Relaxed structures: Fm-3m BaO(100) on P63/mmc BaAgP(10-10)

5 cells of BaO(100) on 2 of BaAgP(10-10), with [031] along [0001]; the film is strained by +2.8% and +1.6% in the plane and −1.2% along its normal. The learned potential PET-MAD placed the film on the substrate, for up to three pairs of terminations. DFT then relaxed up to 6 Å on each side of the interface, with the rest of the substrate held and the rest of the film rigid, and the same atoms of each slab alone.

The interface (24 Ag, 59 Ba, 35 O and 24 P atoms), relaxed in r2SCAN+rVV10:
142
Lattice="0 8.8647 0 -8.9675 0 0 0 0 56" pbc="T T F"
Ag -6.724 6.646 6.75
Ag -2.241 6.646 6.75
P -8.966 6.645 7.715
P -4.482 6.645 7.715
Ba -6.721 0.033 9.03
Ba -2.237 0.033 9.03
Ba -6.726 4.402 9.031
Ba -2.243 4.402 9.031
P -4.483 2.22 10.255
P 0 2.22 10.255
Ag -4.485 6.648 10.289
Ag -0.002 6.648 10.289
Ag -6.721 2.215 11.606
Ag -2.237 2.215 11.606
P -6.727 6.653 11.558
P -2.243 6.653 11.558
Ba -4.484 0 12.884
Ba 0 0 12.884
Ba -4.484 4.432 12.884
Ba 0 4.432 12.884
P -6.726 2.216 14.179
P -2.242 2.216 14.179
Ag -6.726 6.649 14.179
Ag -2.242 6.649 14.179
Ag -4.484 2.216 15.473
Ag 0 2.216 15.473
P -4.484 6.649 15.473
P 0 6.649 15.473
Ba -6.726 0 16.767
Ba -2.242 0 16.767
Ba -6.726 4.432 16.767
Ba -2.242 4.432 16.767
P -4.484 2.216 18.062
P 0 2.216 18.062
Ag -4.484 6.649 18.062
Ag 0 6.649 18.062
Ag -6.726 2.216 19.356
Ag -2.242 2.216 19.356
P -6.726 6.649 19.356
P -2.242 6.649 19.356
Ba -4.484 0 20.651
Ba 0 0 20.651
Ba -4.484 4.432 20.651
Ba 0 4.432 20.651
P -6.726 2.216 21.945
P -2.242 2.216 21.945
Ag -6.726 6.649 21.945
Ag -2.242 6.649 21.945
Ag -4.484 2.216 23.239
Ag 0 2.216 23.239
P -4.484 6.649 23.239
P 0 6.649 23.239
Ba -6.726 0 24.534
Ba -2.242 0 24.534
Ba -6.726 4.432 24.534
Ba -2.242 4.432 24.534
P -8.962 2.204 25.833
P -4.488 2.225 25.834
Ag -4.482 6.609 25.831
Ag -0.001 6.679 25.831
Ag -6.724 2.213 27.13
Ag -2.241 2.213 27.096
P -6.725 6.643 27.159
P -2.241 6.644 27.156
Ba -0.006 4.449 28.302
Ba -4.477 8.833 28.295
Ba -8.941 0.039 28.484
Ba -4.505 4.38 28.497
P -2.237 2.208 29.641
P -6.724 2.218 29.69
Ag -4.415 1.811 30.826
Ag -0.059 2.571 30.834
Ba -1.342 0.236 32.898
Ba -3.011 3.986 32.895
Ba -8.324 5.667 32.937
O -4.114 1.295 33.024
Ba -6.719 2.06 33.029
O -0.354 3.051 33.035
Ba -4.897 7.419 32.952
O -5.76 4.946 33.117
O -2.31 6.599 33.057
O -7.741 8.286 33.11
O -1.336 0.351 35.562
Ba -3.966 1.238 35.633
Ba -0.402 2.99 35.643
O -3.045 3.888 35.564
O -8.455 5.642 35.551
Ba -2.17 6.545 35.635
O -4.878 7.465 35.562
O -6.681 2.112 35.672
Ba -5.739 4.754 35.652
Ba -7.574 8.305 35.66
Ba -1.292 0.344 38.371
O -3.982 1.231 38.371
Ba -6.672 2.117 38.371
O -0.395 3.004 38.371
Ba -3.085 3.89 38.371
O -5.776 4.777 38.371
Ba -8.466 5.663 38.371
O -2.189 6.549 38.371
Ba -4.879 7.436 38.371
O -7.569 8.322 38.371
O -1.292 0.344 41.097
Ba -3.982 1.231 41.097
O -6.672 2.117 41.097
Ba -0.395 3.004 41.097
O -3.085 3.89 41.097
Ba -5.776 4.777 41.097
O -8.466 5.663 41.097
Ba -2.189 6.549 41.097
O -4.879 7.436 41.097
Ba -7.569 8.322 41.097
Ba -1.292 0.344 43.824
O -3.982 1.231 43.824
Ba -6.672 2.117 43.824
O -0.395 3.004 43.824
Ba -3.085 3.89 43.824
O -5.776 4.777 43.824
Ba -8.466 5.663 43.824
O -2.189 6.549 43.824
Ba -4.879 7.436 43.824
O -7.569 8.322 43.824
O -1.311 0.344 46.623
Ba -3.979 1.233 46.566
O -6.691 2.117 46.623
Ba -0.393 3.006 46.566
O -3.104 3.89 46.623
Ba -5.773 4.779 46.566
O -8.485 5.663 46.623
Ba -2.186 6.552 46.566
O -4.898 7.436 46.623
Ba -7.566 8.325 46.566
O -3.99 1.215 49.127
O -0.403 2.988 49.127
O -5.784 4.761 49.127
O -2.197 6.534 49.127
O -7.577 8.307 49.127
Ba -1.295 0.34 49.246
Ba -6.676 2.113 49.246
Ba -3.089 3.886 49.246
Ba -8.469 5.659 49.246
Ba -4.882 7.432 49.246

The strained slab of Fm-3m BaO(100) alone (35 Ba and 35 O atoms), relaxed in r2SCAN+rVV10:
70
Lattice="0 8.8647 0 -8.9675 0 0 0 0 30.24" pbc="T T F"
Ba -1.269 0.32 6.988
Ba -6.645 2.089 6.984
Ba -3.058 3.868 6.982
Ba -8.438 5.637 6.984
Ba -4.853 7.413 6.986
O -4.074 1.261 7.105
O -0.49 3.037 7.105
O -5.87 4.807 7.106
O -2.284 6.579 7.106
O -7.659 8.355 7.106
O -1.284 0.328 9.591
O -6.665 2.102 9.592
O -3.081 3.873 9.593
O -8.461 5.646 9.592
O -4.872 7.419 9.593
Ba -3.962 1.212 9.663
Ba -0.372 2.982 9.662
Ba -5.753 4.752 9.661
Ba -2.169 6.525 9.662
Ba -7.55 8.298 9.662
Ba -1.279 0.327 12.401
O -3.969 1.214 12.401
Ba -6.659 2.1 12.401
O -0.382 2.987 12.401
Ba -3.072 3.873 12.401
O -5.762 4.76 12.401
Ba -8.453 5.646 12.401
O -2.175 6.532 12.401
Ba -4.866 7.419 12.401
O -7.556 8.305 12.401
O -1.279 0.327 15.127
Ba -3.969 1.214 15.127
O -6.659 2.1 15.127
Ba -0.382 2.987 15.127
O -3.072 3.873 15.127
Ba -5.762 4.76 15.127
O -8.453 5.646 15.127
Ba -2.175 6.532 15.127
O -4.866 7.419 15.127
Ba -7.556 8.305 15.127
Ba -1.279 0.327 17.853
O -3.969 1.214 17.853
Ba -6.659 2.1 17.853
O -0.382 2.987 17.853
Ba -3.072 3.873 17.853
O -5.762 4.76 17.853
Ba -8.453 5.646 17.853
O -2.175 6.532 17.853
Ba -4.866 7.419 17.853
O -7.556 8.305 17.853
Ba -3.966 1.216 20.596
Ba -0.379 2.989 20.596
Ba -5.76 4.762 20.596
Ba -2.173 6.535 20.596
Ba -7.553 8.308 20.596
O -1.297 0.327 20.652
O -6.678 2.1 20.652
O -3.091 3.873 20.652
O -8.472 5.646 20.652
O -4.885 7.419 20.652
O -3.977 1.198 23.157
O -0.39 2.971 23.157
O -5.771 4.744 23.157
O -2.184 6.517 23.157
O -7.564 8.29 23.157
Ba -1.282 0.323 23.276
Ba -6.663 2.096 23.276
Ba -3.076 3.869 23.276
Ba -8.456 5.642 23.276
Ba -4.869 7.415 23.276
